Relaxed structures: Ca3InO

In Ca3InO, a fraction x of the In atoms was replaced by Ga. Every composition used one cell of 10 atoms with 2 of these sites, and the atoms and the lattice relaxed.

Ca3InO (Pm-3m), relaxed in SOGGA11 (VASP):
{"group": "Pm-3m", "cell": {"a": 5.01}, "sites": [["Ca", "3c", 0, 0.5, 0.5], ["In", "1a", 0, 0, 0], ["O", "1b", 0.5, 0.5, 0.5]]}

Ca3InO (Pm-3m), relaxed in HSE12s (our DFT code):
{"group": "Pm-3m", "cell": {"a": 4.875}, "sites": [["Ca", "3c", 0, 0.5, 0.5], ["In", "1a", 0, 0, 0], ["O", "1b", 0.5, 0.5, 0.5]]}

Ca3InO (Pm-3m), relaxed in optB88-vdW (SIESTA):
{"group": "Pm-3m", "cell": {"a": 4.847}, "sites": [["Ca", "3c", 0, 0.5, 0.5], ["In", "1a", 0, 0, 0], ["O", "1b", 0.5, 0.5, 0.5]]}

Ca6InGaO2 (Fm-3m), relaxed in PBEsol (our DFT code):
{"group": "Fm-3m", "cell": {"a": 9.553}, "sites": [["Ca", "24d", 0, 0.25, 0.25], ["Ga", "4a", 0, 0, 0], ["In", "4b", 0, 0, 0.5], ["O", "8c", 0.25, 0.25, 0.25]]}

Ca6InGaO2 (Fm-3m), relaxed in LDA (GPAW):
{"group": "Fm-3m", "cell": {"a": 9.431}, "sites": [["Ca", "24d", 0, 0.25, 0.25], ["Ga", "4a", 0, 0, 0], ["In", "4b", 0, 0, 0.5], ["O", "8c", 0.25, 0.25, 0.25]]}

Ca6InGaO2 (Fm-3m), relaxed in SOGGA11 (VASP):
{"group": "Fm-3m", "cell": {"a": 9.922}, "sites": [["Ca", "24d", 0, 0.25, 0.25], ["Ga", "4a", 0, 0, 0], ["In", "4b", 0, 0, 0.5], ["O", "8c", 0.25, 0.25, 0.25]]}

Ca6InGaO2 (Fm-3m), relaxed in HSE12s (our DFT code):
{"group": "Fm-3m", "cell": {"a": 9.668}, "sites": [["Ca", "24d", 0, 0.25, 0.25], ["Ga", "4a", 0, 0, 0], ["In", "4b", 0, 0, 0.5], ["O", "8c", 0.25, 0.25, 0.25]]}

Ca6InGaO2 (Fm-3m), relaxed in HSE06 (our DFT code):
{"group": "Fm-3m", "cell": {"a": 9.673}, "sites": [["Ca", "24d", 0, 0.25, 0.25], ["Ga", "4a", 0, 0, 0], ["In", "4b", 0, 0, 0.5], ["O", "8c", 0.25, 0.25, 0.25]]}

Ca6InGaO2 (Fm-3m), relaxed in optB88-vdW (SIESTA):
{"group": "Fm-3m", "cell": {"a": 9.618}, "sites": [["Ca", "24d", 0, 0.25, 0.25], ["Ga", "4a", 0, 0, 0], ["In", "4b", 0, 0, 0.5], ["O", "8c", 0.25, 0.25, 0.25]]}

Ca3GaO (Pm-3m), relaxed in LDA (GPAW):
{"group": "Pm-3m", "cell": {"a": 4.678}, "sites": [["Ca", "3c", 0, 0.5, 0.5], ["Ga", "1a", 0, 0, 0], ["O", "1b", 0.5, 0.5, 0.5]]}

Ca3GaO (Pm-3m), relaxed in SOGGA11 (VASP):
{"group": "Pm-3m", "cell": {"a": 4.908}, "sites": [["Ca", "3c", 0, 0.5, 0.5], ["Ga", "1a", 0, 0, 0], ["O", "1b", 0.5, 0.5, 0.5]]}

Ca3GaO (Pm-3m), relaxed in HSE12s (our DFT code):
{"group": "Pm-3m", "cell": {"a": 4.79}, "sites": [["Ca", "3c", 0, 0.5, 0.5], ["Ga", "1a", 0, 0, 0], ["O", "1b", 0.5, 0.5, 0.5]]}
